Computed properties of Fr3CuAg2Bi2 (P-1)

Fr3CuAg2Bi2 was modelled from Fr3Ag3Sb2 (R-3m; itself a constructed crystal) by replacing 33.3% of the Ag by Cu in an ordered pattern, then replacing Sb by Bi, then rearranging the Cu and Ag atoms into a pattern of space group P-1.

We optimised the atoms and lattice with plane-wave PBEsol in our DFT code, keeping the symmetry. We then ran the hybrid HSE06 (VASP) on the result. For comparison we relaxed it with the machine-learned potential PET-MAD-S 1.6.

Computing times, on virtual CPUs of a shared AMD EPYC server
Method | k-points | One run
PBEsol (our DFT code) | 5×5×2 | 2.5 min on 2 CPUs
r2SCAN (VASP) | 5×5×2 | not given
HSE06 (VASP) | 3×3×1 | not given
HSE12 (VASP) | 3×3×1 | not given
PET-MAD-S 1.6 | n/a | under 1 s on 1 CPU
One run is the wall time to compute the 16-atom cell from scratch, at fixed geometry with those k-points, plus any analysis of its bands, orbitals and charges, which differs between methods.

The relaxed crystal lies within 0.1 Å of the higher symmetry C2/m. In a test of crystals so near a higher symmetry, about one in twenty had stopped over 1 meV per atom short of its minimum. Spin-orbit coupling is left out of the properties listed below, though the crystal holds Bi.

The crystal is triclinic (P-1). Its primitive cell in POSCAR format:
Fr3CuAg2Bi2
1.0
6.6799 0.0322 0.0675
-3.367 -5.8437 0.0072
-0.1718 -3.7765 -15.3849
Cu Ag Bi Fr
2 4 4 6
Direct
0.25 0.5 0.75
0.25 0 0.75
0.75 0.5 0.25
0.75 0 0.25
0.75 0 0.75
0.25 0 0.25
0.1475 0.2564 0.634
0.6196 0.2484 0.122
0.3525 0.7436 0.866
0.8804 0.7516 0.378
0.9892 0.9983 0.993
0.5108 0.0017 0.507
0.6838 0.4048 0.8742
0.2107 0.4151 0.3801
0.8162 0.5952 0.6258
0.2893 0.5849 0.1199

At 0 K, PBEsol finds it unstable, with imaginary vibration at the zone centre (down to 35i cm⁻¹).

Property | PBEsol | HSE06 | PET-MAD-S 1.6
Band gap (eV) | 0.85 | 1.44 | n/a
Formation energy (eV/atom) | −0.127 | n/a | −0.221
Volume per atom (Å³) | 37.49 | n/a | 39.11
Bulk modulus (GPa) | 17 | n/a | 18
Harmonic-mean electron mass (m_e) | 0.169 | n/a | n/a

In PBEsol the gap is indirect.